Relaxed surfaces of Ti4O3C (Pm-3m)

Miller indices refer to the conventional cell with roughly a = 4.3 Å. A slab's termination, or an adsorbate's site, needn't be the most stable one. Unless it was free, the lattice is the bulk crystal's, which may come from another functional.

A (100) slab (6 C, 18 O and 24 Ti atoms), relaxed in r2SCAN with the first 16 atoms held:
48
Lattice="6.0511 0 0 0 6.0511 0 0 0 25.3969" pbc="T T F"
Ti 0 0 11.629
Ti 3.026 0 11.629
O 1.513 1.513 11.629
O 4.538 1.513 11.629
Ti 0 3.026 11.629
Ti 3.026 3.026 11.629
O 1.513 4.538 11.629
O 4.538 4.538 11.629
O 0 0 13.768
C 3.026 0 13.768
Ti 1.513 1.513 13.768
Ti 4.538 1.513 13.768
C 0 3.026 13.768
O 3.026 3.026 13.768
Ti 1.513 4.538 13.768
Ti 4.538 4.538 13.768
O 1.513 1.513 7.197
O 4.538 1.513 7.197
O 1.513 4.538 7.197
O 4.538 4.538 7.197
Ti 0 0 7.504
Ti 3.026 0 7.485
Ti 0 3.026 7.485
Ti 3.026 3.026 7.504
Ti 1.513 1.513 9.412
Ti 4.538 1.513 9.412
Ti 1.513 4.538 9.412
Ti 4.538 4.538 9.412
O 0 0 9.548
C 3.026 0 9.495
C 0 3.026 9.495
O 3.026 3.026 9.548
Ti 3.026 0 15.892
O 1.513 1.513 15.888
O 4.538 1.513 15.888
Ti 0 3.026 15.892
O 1.513 4.538 15.888
O 4.538 4.538 15.888
Ti 0 0 16.019
Ti 3.026 3.026 16.019
Ti 1.513 1.513 17.937
Ti 4.538 1.513 17.937
Ti 1.513 4.538 17.937
Ti 4.538 4.538 17.937
O 0 0 18.118
O 3.026 3.026 18.118
C 3.026 0 18.191
C 0 3.026 18.191

A (310) slab (16 C, 48 O and 64 Ti atoms, net moment 4.3 μB), relaxed in r2SCAN with the first 40 atoms held:
128
Lattice="8.5575 0 0 0 13.5307 0 0 0 25.5245" pbc="T T F"
O 0 4.736 11.409
Ti 2.139 4.736 11.409
O 4.279 4.736 11.409
Ti 6.418 4.736 11.409
O 0 11.501 11.409
Ti 2.139 11.501 11.409
O 4.279 11.501 11.409
Ti 6.418 11.501 11.409
Ti 0 0 12.086
C 2.139 0 12.086
Ti 4.279 0 12.086
C 6.418 0 12.086
Ti 0 6.765 12.086
O 2.139 6.765 12.086
Ti 4.279 6.765 12.086
O 6.418 6.765 12.086
O 0 2.03 12.762
Ti 2.139 2.03 12.762
O 4.279 2.03 12.762
Ti 6.418 2.03 12.762
O 0 8.795 12.762
Ti 2.139 8.795 12.762
O 4.279 8.795 12.762
Ti 6.418 8.795 12.762
Ti 0 4.059 13.439
C 2.139 4.059 13.439
Ti 4.279 4.059 13.439
C 6.418 4.059 13.439
Ti 0 10.825 13.439
O 2.139 10.825 13.439
Ti 4.279 10.825 13.439
O 6.418 10.825 13.439
O 0 6.089 14.115
Ti 2.139 6.089 14.115
O 4.279 6.089 14.115
Ti 6.418 6.089 14.115
O 0 12.854 14.115
Ti 2.139 12.854 14.115
O 4.279 12.854 14.115
Ti 6.418 12.854 14.115
O 0 13.013 7.371
O 4.279 12.964 7.523
Ti 2.065 13.074 7.539
Ti 6.492 13.074 7.539
C 2.143 1.447 7.907
C 6.415 1.447 7.907
O 2.128 8.267 8.059
O 6.43 8.267 8.059
Ti 4.279 1.423 8.23
Ti 0 1.459 8.206
Ti 0 8.206 8.301
Ti 4.279 8.164 8.274
O 0 3.467 8.548
O 4.279 10.157 8.512
O 4.279 3.429 8.649
O 0 10.229 8.607
Ti 2.109 3.357 8.838
Ti 6.449 3.357 8.838
Ti 2.161 10.112 8.834
Ti 6.396 10.112 8.834
C 2.146 5.4 9.29
C 6.412 5.4 9.29
Ti 4.279 12.001 9.29
Ti 0 12.15 9.254
Ti 0 5.291 9.388
Ti 4.279 5.285 9.394
O 2.16 12.209 9.375
O 6.398 12.209 9.375
Ti 2.131 7.372 9.945
Ti 6.426 7.372 9.945
O 4.279 0.514 10.061
O 0 0.634 10.087
Ti 2.16 0.713 10.105
Ti 6.397 0.713 10.105
O 0 7.359 10.121
O 4.279 7.371 10.119
Ti 4.279 2.602 10.634
Ti 0 2.711 10.588
Ti 0 9.468 10.67
C 2.138 9.457 10.745
Ti 4.279 9.48 10.658
C 6.42 9.457 10.745
O 2.138 2.726 10.783
O 6.419 2.726 10.783
O 2.135 1.357 14.775
Ti 4.279 1.369 14.827
O 6.422 1.357 14.775
C 2.139 8.121 14.772
C 6.418 8.121 14.772
Ti 0 1.379 14.855
Ti 0 8.127 14.87
Ti 4.279 8.135 14.882
O 0 3.463 15.442
O 4.279 3.456 15.441
O 0 10.221 15.404
O 4.279 10.224 15.411
Ti 2.134 3.492 15.528
Ti 6.423 3.492 15.528
Ti 2.136 10.142 15.521
Ti 6.421 10.142 15.521
Ti 0 5.513 16.128
Ti 4.279 5.515 16.124
O 2.139 5.476 16.169
O 6.419 5.476 16.169
C 2.139 12.198 16.152
C 6.418 12.198 16.152
Ti 0 12.258 16.237
Ti 4.279 12.266 16.244
Ti 2.138 7.479 16.678
Ti 6.419 7.479 16.678
Ti 2.128 0.724 16.778
Ti 6.43 0.724 16.778
O 0 0.632 16.882
O 4.279 0.64 16.861
O 0 7.337 16.999
O 4.279 7.333 17.003
Ti 0 2.577 17.238
Ti 4.279 2.568 17.234
Ti 0 9.37 17.252
Ti 4.279 9.366 17.253
C 2.147 2.664 17.46
C 6.41 2.664 17.46
O 2.142 9.287 17.643
O 6.415 9.287 17.643
Ti 2.14 11.339 17.941
Ti 6.417 11.339 17.941
O 0 11.27 18.07
O 4.279 11.267 18.068
